Relaxed structures: Fm-3m Ag(110) on F-43m CdSe(110)

9 cells of Ag(110) on 4 of CdSe(110), with [1-10] along [1-10]; the film is strained by −0.2% and −0.2% in the plane and +0.4% along its normal. The learned potential PET-MAD placed the film on the substrate, for up to three pairs of terminations. DFT then relaxed up to 6 Å on each side of the interface, with the rest of the substrate held and the rest of the film rigid, and the same atoms of each slab alone.

The interface (Ag72Cd44Se44), relaxed in r2SCAN+rVV10:
160
Lattice="8.6421 0 0 0 12.2218 0 0 0 48" pbc="T T F"
Se 2.166 1.693 7.099
Se 6.487 1.693 7.099
Se 2.166 7.804 7.099
Se 6.487 7.804 7.099
Cd 0.005 0.479 7.831
Cd 4.326 0.479 7.831
Cd 0.005 6.59 7.831
Cd 4.326 6.59 7.831
Cd 2.165 3.071 9.323
Cd 6.486 3.071 9.323
Cd 2.165 9.182 9.323
Cd 6.486 9.182 9.323
Se 0.004 4.598 9.493
Se 4.325 4.598 9.493
Se 0.004 10.708 9.493
Se 4.325 10.708 9.493
Cd 0.005 0.041 11.649
Cd 4.326 0.041 11.649
Se 2.165 1.574 11.56
Se 6.486 1.574 11.56
Cd 0.005 6.152 11.649
Cd 4.326 6.152 11.649
Se 2.165 7.685 11.56
Se 6.486 7.685 11.56
Cd 2.16 3.056 13.755
Cd 6.482 3.056 13.755
Se 0 4.583 13.755
Se 4.321 4.583 13.755
Cd 2.16 9.166 13.755
Cd 6.482 9.166 13.755
Se 0 10.694 13.755
Se 4.321 10.694 13.755
Cd 0 0 15.916
Cd 4.321 0 15.916
Se 2.16 1.528 15.916
Se 6.482 1.528 15.916
Cd 0 6.111 15.916
Cd 4.321 6.111 15.916
Se 2.16 7.639 15.916
Se 6.482 7.639 15.916
Cd 2.16 3.056 18.076
Cd 6.482 3.056 18.076
Se 0 4.583 18.076
Se 4.321 4.583 18.076
Cd 2.16 9.166 18.076
Cd 6.482 9.166 18.076
Se 0 10.694 18.076
Se 4.321 10.694 18.076
Cd 0 0 20.237
Cd 4.321 0 20.237
Se 2.16 1.528 20.237
Se 6.482 1.528 20.237
Cd 0 6.111 20.237
Cd 4.321 6.111 20.237
Se 2.16 7.639 20.237
Se 6.482 7.639 20.237
Cd 2.16 3.056 22.397
Cd 6.482 3.056 22.397
Se 0 4.583 22.397
Se 4.321 4.583 22.397
Cd 2.16 9.166 22.397
Cd 6.482 9.166 22.397
Se 0 10.694 22.397
Se 4.321 10.694 22.397
Se 2.149 1.466 24.507
Se 6.471 1.494 24.537
Se 2.156 7.66 24.538
Cd 4.333 6.15 24.559
Cd 8.615 6.158 24.554
Se 6.471 7.703 24.582
Cd 4.326 12.188 24.556
Cd 8.615 12.189 24.554
Cd 2.128 3.196 26.468
Cd 6.471 3.064 26.645
Se 4.333 4.584 26.69
Se 8.586 4.61 26.697
Cd 2.148 9.201 26.706
Cd 6.464 9.123 26.849
Se 4.323 10.72 26.772
Se 8.608 10.708 26.759
Se 2.128 7.31 28.52
Cd 4.217 0.33 28.64
Cd 0.071 0.276 28.666
Se 6.423 7.301 28.734
Se 2.13 1.907 28.816
Se 6.473 1.799 29.005
Cd 4.151 5.648 29.171
Cd 0.082 5.667 29.192
Ag 4.923 3.557 30.843
Ag 7.784 3.577 30.826
Ag 2.033 3.701 30.751
Ag 2.036 11.723 30.842
Ag 4.901 7.912 30.864
Ag 7.817 7.896 30.9
Ag 2.035 7.883 30.982
Ag 4.923 11.659 31.086
Ag 7.768 11.667 31.059
Ag 0.567 5.663 32.145
Ag 3.504 5.672 32.132
Ag 6.349 5.682 32.176
Ag 0.594 1.585 32.273
Ag 3.466 1.584 32.277
Ag 6.349 1.589 32.336
Ag 6.353 9.722 32.439
Ag 0.601 9.778 32.39
Ag 3.461 9.765 32.4
Ag 4.905 3.648 33.704
Ag 7.792 3.648 33.7
Ag 2.029 3.657 33.668
Ag 2.025 7.643 33.742
Ag 4.888 7.655 33.725
Ag 7.814 7.655 33.735
Ag 2.029 11.81 33.771
Ag 4.911 11.799 33.842
Ag 7.787 11.801 33.833
Ag 0.589 1.632 35.184
Ag 3.463 1.632 35.188
Ag 6.347 1.63 35.216
Ag 0.589 5.641 35.172
Ag 3.463 5.644 35.166
Ag 6.347 5.657 35.155
Ag 0.589 9.726 35.221
Ag 3.462 9.723 35.223
Ag 6.346 9.711 35.235
Ag 2.025 3.63 36.633
Ag 4.906 3.63 36.633
Ag 7.786 3.63 36.633
Ag 2.025 7.704 36.633
Ag 4.906 7.704 36.633
Ag 7.786 7.704 36.633
Ag 2.025 11.778 36.633
Ag 4.906 11.778 36.633
Ag 7.786 11.778 36.633
Ag 0.588 1.593 38.06
Ag 3.469 1.593 38.06
Ag 6.35 1.593 38.06
Ag 0.588 5.667 38.06
Ag 3.469 5.667 38.06
Ag 6.35 5.667 38.06
Ag 0.588 9.741 38.06
Ag 3.469 9.741 38.06
Ag 6.35 9.741 38.06
Ag 2.027 3.63 39.56
Ag 4.908 3.63 39.56
Ag 7.788 3.63 39.56
Ag 2.027 7.704 39.56
Ag 4.908 7.704 39.56
Ag 7.788 7.704 39.56
Ag 2.027 11.778 39.56
Ag 4.908 11.778 39.56
Ag 7.788 11.778 39.56
Ag 0.584 1.593 40.89
Ag 3.465 1.593 40.89
Ag 6.346 1.593 40.89
Ag 0.584 5.667 40.89
Ag 3.465 5.667 40.89
Ag 6.346 5.667 40.89
Ag 0.584 9.741 40.89
Ag 3.465 9.741 40.89
Ag 6.346 9.741 40.89

The strained slab of Fm-3m Ag(110) alone (Ag72), relaxed in r2SCAN+rVV10:
72
Lattice="8.6421 0 0 0 12.2218 0 0 0 23.04" pbc="T T F"
Ag 2.02 3.632 6.539
Ag 4.902 3.632 6.538
Ag 7.784 3.631 6.538
Ag 2.022 7.701 6.537
Ag 4.902 7.701 6.538
Ag 7.783 7.704 6.537
Ag 2.022 11.781 6.537
Ag 4.902 11.778 6.538
Ag 7.783 11.778 6.539
Ag 0.582 1.593 7.87
Ag 3.464 1.594 7.869
Ag 6.343 1.594 7.867
Ag 0.581 5.668 7.87
Ag 3.463 5.667 7.872
Ag 6.345 5.667 7.87
Ag 0.584 9.74 7.866
Ag 3.463 9.74 7.866
Ag 6.344 9.74 7.868
Ag 2.023 3.63 9.373
Ag 4.904 3.63 9.373
Ag 7.785 3.627 9.371
Ag 2.022 7.704 9.371
Ag 4.903 7.704 9.372
Ag 7.784 7.704 9.371
Ag 2.022 11.775 9.369
Ag 4.903 11.775 9.37
Ag 7.783 11.777 9.373
Ag 0.581 1.591 10.796
Ag 3.461 1.589 10.795
Ag 6.342 1.592 10.796
Ag 0.581 5.665 10.795
Ag 3.462 5.667 10.796
Ag 6.344 5.666 10.795
Ag 0.58 9.74 10.795
Ag 3.46 9.74 10.794
Ag 6.341 9.738 10.796
Ag 2.02 3.628 12.246
Ag 4.901 3.628 12.246
Ag 7.781 3.628 12.246
Ag 2.02 7.702 12.246
Ag 4.901 7.702 12.246
Ag 7.781 7.702 12.246
Ag 2.02 11.776 12.246
Ag 4.901 11.776 12.246
Ag 7.781 11.776 12.246
Ag 0.584 1.591 13.673
Ag 3.464 1.591 13.673
Ag 6.345 1.591 13.673
Ag 0.584 5.665 13.673
Ag 3.464 5.665 13.673
Ag 6.345 5.665 13.673
Ag 0.584 9.739 13.673
Ag 3.464 9.739 13.673
Ag 6.345 9.739 13.673
Ag 2.022 3.628 15.173
Ag 4.903 3.628 15.173
Ag 7.784 3.628 15.173
Ag 2.022 7.702 15.173
Ag 4.903 7.702 15.173
Ag 7.784 7.702 15.173
Ag 2.022 11.776 15.173
Ag 4.903 11.776 15.173
Ag 7.784 11.776 15.173
Ag 0.58 1.591 16.503
Ag 3.46 1.591 16.503
Ag 6.341 1.591 16.503
Ag 0.58 5.665 16.503
Ag 3.46 5.665 16.503
Ag 6.341 5.665 16.503
Ag 0.58 9.739 16.503
Ag 3.46 9.739 16.503
Ag 6.341 9.739 16.503
